Relaxed structures from a DFT study of C on N's site in BN (F-43m)

They can include metastable forms and reference structures, such as a clean host or a free molecule. Learned potentials proposed many of the starting structures, and made any amorphous part.

A periodic cell (B256CN255, charge +1), relaxed in r2SCAN:
512
Lattice="0 14.4384 0 0 0 -14.4384 -14.4384 0 0" pbc="T T T"
B -7.217 7.222 -14.436
N -13.552 6.321 -13.555
N -11.736 8.139 -13.555
N -11.732 0.903 -13.535
N -8.123 0.904 -13.536
N -4.514 0.903 -13.537
N -0.904 0.902 -13.536
N -13.537 2.707 -13.536
N -9.929 2.711 -13.535
N -6.319 2.709 -13.536
N -2.709 2.707 -13.537
N -11.739 4.523 -13.525
N -8.126 4.515 -13.534
N -4.513 4.513 -13.536
N -0.905 4.512 -13.537
N -9.941 6.326 -13.523
N -6.318 6.317 -13.535
N -2.708 6.318 -13.537
N -8.122 8.122 -13.535
N -4.513 8.122 -13.536
N -0.905 8.124 -13.54
N -13.539 9.93 -13.54
N -9.926 9.929 -13.537
N -6.317 9.928 -13.536
N -2.708 9.928 -13.537
N -11.732 11.732 -13.537
N -8.122 11.733 -13.537
N -4.513 11.732 -13.537
N -0.904 11.733 -13.537
N -13.537 13.536 -13.536
N -9.927 13.537 -13.536
N -6.318 13.537 -13.537
N -2.709 13.537 -13.537
B -10.758 5.339 -12.71
B -12.633 7.219 -12.681
B -5.415 0 -12.636
B -1.807 0 -12.634
B -10.833 1.798 -12.631
B -7.217 1.802 -12.638
B -3.611 1.805 -12.634
B -0.004 1.801 -12.633
B -12.643 3.598 -12.626
B -9.009 3.593 -12.648
B -5.413 3.611 -12.633
B -1.808 3.608 -12.634
B -7.214 5.418 -12.63
B -3.609 5.415 -12.633
B -0.002 5.413 -12.635
B -9.016 7.229 -12.624
B -5.413 7.222 -12.632
B -1.806 7.22 -12.635
B -10.828 9.027 -12.635
B -7.216 9.028 -12.632
B -3.61 9.026 -12.634
B -0.005 9.029 -12.646
B -12.635 10.83 -12.635
B -9.023 10.831 -12.633
B -5.414 10.831 -12.634
B -1.808 10.832 -12.638
B -10.83 12.633 -12.633
B -7.219 12.634 -12.634
B -3.611 12.635 -12.636
B -0.002 12.634 -12.635
B -12.636 14.436 -12.633
B -9.025 14.436 -12.633
N -13.538 0.901 -11.731
N -9.928 0.903 -11.731
N -6.319 0.905 -11.732
N -2.71 0.901 -11.732
N -11.734 2.705 -11.73
N -8.126 2.711 -11.731
N -4.513 2.708 -11.732
N -0.909 2.701 -11.731
N -13.552 4.494 -11.728
N -9.941 4.526 -11.723
N -6.318 4.514 -11.731
N -2.708 4.512 -11.731
N -8.121 6.32 -11.729
N -4.512 6.318 -11.731
N -0.902 6.317 -11.732
C -11.803 6.39 -11.658
N -13.548 8.134 -11.723
N -9.91 8.139 -11.727
N -6.316 8.123 -11.731
N -2.707 8.122 -11.732
N -11.732 9.926 -11.732
N -8.116 9.933 -11.731
N -4.512 9.928 -11.732
N -0.904 9.928 -11.731
N -13.537 11.731 -11.732
N -9.927 11.732 -11.731
N -6.316 11.734 -11.732
N -2.708 11.732 -11.732
N -11.732 13.536 -11.731
N -8.122 13.537 -11.732
N -4.513 13.537 -11.732
N -0.904 13.536 -11.732
B -7.22 0 -10.829
B -3.611 0 -10.83
B -12.639 1.798 -10.824
B -9.027 1.802 -10.827
B -5.415 1.806 -10.829
B -1.809 1.801 -10.828
B -10.838 3.599 -10.82
B -7.217 3.613 -10.827
B -3.61 3.61 -10.828
B -0.009 3.598 -10.828
B -12.633 5.367 -10.829
B -9.016 5.424 -10.82
B -5.413 5.417 -10.827
B -1.806 5.413 -10.828
B -10.788 7.222 -10.827
B -7.214 7.224 -10.824
B -3.61 7.22 -10.828
B 0 7.217 -10.832
B -12.632 9.025 -10.83
B -9.013 9.034 -10.827
B -5.413 9.027 -10.828
B -1.807 9.025 -10.831
B -10.828 10.83 -10.828
B -7.216 10.833 -10.828
B -3.61 10.83 -10.83
B -0.001 10.831 -10.831
B -12.635 12.633 -10.828
B -9.024 12.634 -10.828
B -5.415 12.635 -10.83
B -1.806 12.634 -10.83
B -10.831 14.436 -10.827
B -0.003 14.437 -10.828
N -11.733 0.901 -9.925
N -8.123 0.904 -9.927
N -4.514 0.903 -9.927
N -0.905 0.9 -9.926
N -13.539 2.701 -9.924
N -9.928 2.707 -9.926
N -6.318 2.709 -9.927
N -2.709 2.706 -9.926
N -11.736 4.494 -9.91
N -8.122 4.513 -9.927
N -4.513 4.513 -9.926
N -0.905 4.509 -9.925
N -13.548 6.326 -9.914
N -9.91 6.322 -9.909
N -6.316 6.318 -9.925
N -2.707 6.317 -9.926
N -11.74 8.137 -9.911
N -8.116 8.125 -9.923
N -4.511 8.123 -9.926
N -0.905 8.124 -9.925
N -13.538 9.929 -9.925
N -9.924 9.93 -9.924
N -6.315 9.929 -9.926
N -2.708 9.927 -9.927
N -11.731 11.732 -9.926
N -8.121 11.734 -9.926
N -4.512 11.732 -9.927
N -0.904 11.732 -9.927
N -13.537 13.535 -9.926
N -9.927 13.536 -9.926
N -6.317 13.538 -9.927
N -2.709 13.536 -9.927
B -9.025 0 -9.023
B -5.415 0.001 -9.025
B -1.807 -0.001 -9.024
B -10.831 1.801 -9.02
B -7.22 1.806 -9.024
B -3.611 1.804 -9.024
B -0.003 1.8 -9.022
B -12.635 3.597 -9.015
B -9.025 3.61 -9.022
B -5.414 3.61 -9.023
B -1.808 3.606 -9.022
B -10.828 5.414 -9.022
B -7.216 5.417 -9.021
B -3.61 5.414 -9.023
B -0.005 5.402 -9.019
B -12.632 7.218 -9.023
B -9.013 7.221 -9.015
B -5.413 7.221 -9.022
B -1.807 7.217 -9.024
B -10.819 9.03 -9.018
B -7.215 9.027 -9.022
B -3.61 9.025 -9.024
B 0 9.024 -9.025
B -12.632 10.831 -9.023
B -9.021 10.832 -9.022
B -5.414 10.83 -9.024
B -1.806 10.829 -9.025
B -10.829 12.634 -9.023
B -7.219 12.635 -9.024
B -3.61 12.634 -9.025
B -0.001 12.634 -9.024
B -12.635 14.436 -9.022
N -13.538 0.9 -8.12
N -9.927 0.902 -8.121
N -6.318 0.903 -8.122
N -2.709 0.902 -8.121
N -11.733 2.701 -8.116
N -8.122 2.708 -8.122
N -4.513 2.707 -8.122
N -0.904 2.706 -8.121
N -13.539 4.509 -8.119
N -9.926 4.511 -8.12
N -6.317 4.512 -8.121
N -2.708 4.511 -8.121
N -11.732 6.317 -8.122
N -8.116 6.318 -8.116
N -4.512 6.317 -8.121
N -0.904 6.318 -8.121
N -13.538 8.124 -8.119
N -9.924 8.125 -8.119
N -6.315 8.123 -8.12
N -2.707 8.122 -8.122
N -11.732 9.93 -8.119
N -8.12 9.928 -8.12
N -4.511 9.927 -8.121
N -0.903 9.927 -8.122
N -13.537 11.732 -8.121
N -9.926 11.733 -8.121
N -6.316 11.733 -8.122
N -2.708 11.731 -8.122
N -11.732 13.536 -8.121
N -8.122 13.537 -8.122
N -4.513 13.537 -8.122
N -0.904 13.536 -8.121
B -10.829 0 -7.218
B -7.219 0.001 -7.22
B -3.61 0 -7.22
B -0.001 -0.001 -7.218
B -12.635 1.801 -7.215
B -9.024 1.805 -7.219
B -5.415 1.805 -7.22
B -1.807 1.803 -7.218
B -10.83 3.608 -7.217
B -7.219 3.61 -7.219
B -3.611 3.608 -7.218
B -0.003 3.606 -7.216
B -12.635 5.414 -7.219
B -9.023 5.415 -7.217
B -5.414 5.415 -7.218
B -1.808 5.41 -7.217
B -10.828 7.221 -7.219
B -7.216 7.221 -7.216
B -3.61 7.219 -7.219
B -0.001 7.218 -7.218
B -12.632 9.026 -7.218
B -9.021 9.027 -7.216
B -5.414 9.025 -7.218
B -1.806 9.023 -7.22
B -10.826 10.832 -7.216
B -7.218 10.83 -7.218
B -3.61 10.829 -7.22
B 0 10.83 -7.219
B -12.633 12.635 -7.218
B -9.023 12.635 -7.218
B -5.414 12.634 -7.22
B -1.805 12.633 -7.22
N -11.732 0.901 -6.315
N -8.122 0.903 -6.317
N -4.513 0.903 -6.317
N -0.904 0.902 -6.316
N -13.537 2.706 -6.315
N -9.927 2.707 -6.316
N -6.318 2.708 -6.317
N -2.709 2.707 -6.316
N -11.732 4.512 -6.317
N -8.122 4.512 -6.316
N -4.513 4.512 -6.316
N -0.904 4.511 -6.316
N -13.537 6.317 -6.317
N -9.927 6.318 -6.317
N -6.316 6.317 -6.315
N -2.708 6.317 -6.317
N -11.732 8.123 -6.317
N -8.121 8.123 -6.315
N -4.512 8.122 -6.316
N -0.904 8.122 -6.317
N -13.537 9.928 -6.317
N -9.926 9.928 -6.316
N -6.316 9.927 -6.316
N -2.708 9.927 -6.317
N -11.731 11.733 -6.316
N -8.121 11.732 -6.316
N -4.512 11.732 -6.317
N -0.903 11.732 -6.317
N -13.537 13.536 -6.316
N -9.926 13.537 -6.316
N -6.317 13.537 -6.317
N -2.708 13.536 -6.317
B -12.634 0 -5.413
B -9.024 0 -5.415
B -5.414 -0.001 -5.416
B -1.806 0 -5.415
B -10.829 1.805 -5.414
B -7.219 1.804 -5.416
B -3.61 1.804 -5.415
B -0.001 1.804 -5.413
B -12.635 3.61 -5.415
B -9.024 3.61 -5.415
B -5.415 3.609 -5.415
B -1.807 3.608 -5.414
B -10.83 5.416 -5.416
B -7.219 5.415 -5.414
B -3.611 5.413 -5.414
B -0.002 5.414 -5.414
B -12.635 7.221 -5.415
B -9.024 7.221 -5.415
B -5.415 7.219 -5.414
B -1.806 7.219 -5.414
B -10.829 9.026 -5.415
B -7.219 9.025 -5.414
B -3.61 9.024 -5.415
B -0.001 9.025 -5.415
B -12.633 10.831 -5.414
B -9.023 10.831 -5.414
B -5.414 10.829 -5.415
B -1.805 10.829 -5.415
B -10.828 12.635 -5.414
B -7.219 12.634 -5.415
B -3.61 12.633 -5.415
B 0 12.634 -5.414
N -13.536 0.903 -4.511
N -9.926 0.903 -4.511
N -6.317 0.903 -4.512
N -2.708 0.903 -4.512
N -11.732 2.708 -4.512
N -8.122 2.708 -4.512
N -4.513 2.707 -4.512
N -0.904 2.707 -4.512
N -13.537 4.512 -4.512
N -9.927 4.513 -4.512
N -6.318 4.512 -4.511
N -2.709 4.512 -4.512
N -11.732 6.318 -4.513
N -8.122 6.317 -4.512
N -4.513 6.317 -4.512
N -0.904 6.317 -4.513
N -13.537 8.123 -4.513
N -9.927 8.123 -4.512
N -6.317 8.122 -4.511
N -2.709 8.122 -4.513
N -11.732 9.928 -4.513
N -8.122 9.927 -4.511
N -4.513 9.927 -4.512
N -0.904 9.927 -4.513
N -13.537 11.733 -4.513
N -9.926 11.733 -4.512
N -6.317 11.732 -4.512
N -2.708 11.732 -4.513
N -11.731 13.537 -4.511
N -8.121 13.537 -4.512
N -4.513 13.536 -4.512
N -0.903 13.537 -4.512
B -10.828 0 -3.61
B -7.218 -0.001 -3.612
B -3.61 -0.001 -3.611
B -0.001 0.001 -3.61
B -12.635 1.805 -3.61
B -9.023 1.803 -3.613
B -5.414 1.803 -3.612
B -1.806 1.805 -3.61
B -10.83 3.611 -3.613
B -7.218 3.608 -3.613
B -3.61 3.609 -3.61
B -0.002 3.61 -3.61
B -12.636 5.416 -3.613
B -9.025 5.416 -3.613
B -5.415 5.413 -3.61
B -1.807 5.415 -3.611
B -10.831 7.222 -3.613
B -7.22 7.22 -3.61
B -3.611 7.219 -3.61
B -0.003 7.221 -3.612
B -12.635 9.027 -3.612
B -9.025 9.026 -3.611
B -5.415 9.024 -3.61
B -1.807 9.025 -3.612
B -10.829 10.831 -3.611
B -7.219 10.829 -3.61
B -3.61 10.829 -3.611
B -0.001 10.831 -3.612
B -12.634 12.636 -3.61
B -9.024 12.634 -3.61
B -5.414 12.633 -3.611
B -1.806 12.634 -3.611
N -11.731 0.904 -2.706
N -8.122 0.903 -2.707
N -4.513 0.903 -2.707
N -0.903 0.903 -2.707
N -13.536 2.708 -2.707
N -9.927 2.708 -2.707
N -6.318 2.708 -2.707
N -2.708 2.708 -2.707
N -11.732 4.513 -2.708
N -8.123 4.513 -2.706
N -4.514 4.512 -2.707
N -0.904 4.512 -2.708
N -13.538 6.318 -2.71
N -9.928 6.317 -2.708
N -6.319 6.317 -2.706
N -2.71 6.317 -2.709
N -11.733 8.124 -2.71
N -8.123 8.122 -2.707
N -4.514 8.122 -2.707
N -0.905 8.123 -2.71
N -13.538 9.929 -2.71
N -9.927 9.928 -2.708
N -6.318 9.927 -2.707
N -2.709 9.927 -2.708
N -11.732 11.734 -2.709
N -8.122 11.732 -2.707
N -4.513 11.732 -2.708
N -0.904 11.733 -2.708
N -13.536 13.538 -2.707
N -9.926 13.537 -2.707
N -6.317 13.537 -2.707
N -2.708 13.537 -2.708
B -12.635 0 -1.805
B -5.414 -0.001 -1.807
B -1.806 0.001 -1.806
B -10.827 1.801 -1.809
B -7.216 1.801 -1.809
B -3.61 1.804 -1.806
B -0.001 1.805 -1.805
B -12.636 3.612 -1.809
B -9.019 3.604 -1.814
B -5.413 3.608 -1.807
B -1.806 3.61 -1.805
B -10.833 5.418 -1.813
B -7.217 5.411 -1.809
B -3.611 5.415 -1.805
B -0.004 5.416 -1.809
B -12.639 7.224 -1.812
B -9.027 7.222 -1.808
B -5.415 7.22 -1.804
B -1.809 7.22 -1.809
B -10.831 9.029 -1.809
B -7.22 9.025 -1.805
B -3.611 9.025 -1.806
B -0.003 9.027 -1.81
B -12.635 10.833 -1.809
B -9.024 10.83 -1.806
B -5.415 10.829 -1.806
B -1.807 10.831 -1.807
B -10.829 12.634 -1.806
B -7.219 12.633 -1.806
B -3.61 12.634 -1.807
B -0.001 12.635 -1.806
B -9.023 14.436 -1.807
N -13.536 0.904 -0.902
N -9.927 0.904 -0.902
N -6.318 0.903 -0.903
N -2.708 0.903 -0.903
N -11.732 2.71 -0.9
N -8.123 2.709 -0.902
N -4.514 2.708 -0.903
N -0.903 2.708 -0.902
N -13.537 4.513 -0.904
N -9.929 4.514 -0.9
N -6.319 4.513 -0.902
N -2.709 4.512 -0.903
N -11.734 6.319 -0.905
N -8.126 6.318 -0.899
N -4.513 6.317 -0.902
N -0.909 6.318 -0.909
N -13.539 8.125 -0.909
N -9.928 8.122 -0.904
N -6.318 8.121 -0.902
N -2.709 8.123 -0.904
N -11.733 9.933 -0.909
N -8.122 9.927 -0.902
N -4.513 9.927 -0.903
N -0.904 9.928 -0.905
N -13.537 11.733 -0.904
N -9.927 11.733 -0.903
N -6.318 11.732 -0.903
N -2.709 11.732 -0.903
N -11.732 13.537 -0.902
N -8.122 13.537 -0.903
N -4.513 13.537 -0.903
N -0.904 13.537 -0.903
B -3.61 0 -0.002
B -0.002 0 0
B -12.636 1.802 0.001
B -9.019 1.796 -0.006
B -5.413 1.803 -0.003
B -1.806 1.805 0
B -10.817 3.592 -0.018
B -7.212 3.604 -0.006
B -3.61 3.61 -0.001
B -0.003 3.61 0
B -12.643 5.423 -0.012
B -9.009 5.401 -0.017
B -5.413 5.416 0.001
B -1.808 5.415 -0.002
B -10.838 7.229 -0.012
B -3.61 7.221 -0.001
B -0.009 7.221 -0.013
B -12.635 9.034 -0.013
B -9.025 9.027 0
B -5.414 9.025 0
B -1.808 9.027 -0.004
B -10.83 10.832 -0.002
B -7.219 10.83 0
B -3.611 10.83 -0.002
B -0.003 10.832 -0.004
B -12.635 12.634 -0.001
B -9.024 12.633 -0.001
B -5.415 12.634 -0.002
B -1.807 12.635 -0.002
B -10.83 14.436 0
B -7.218 14.436 -0.003
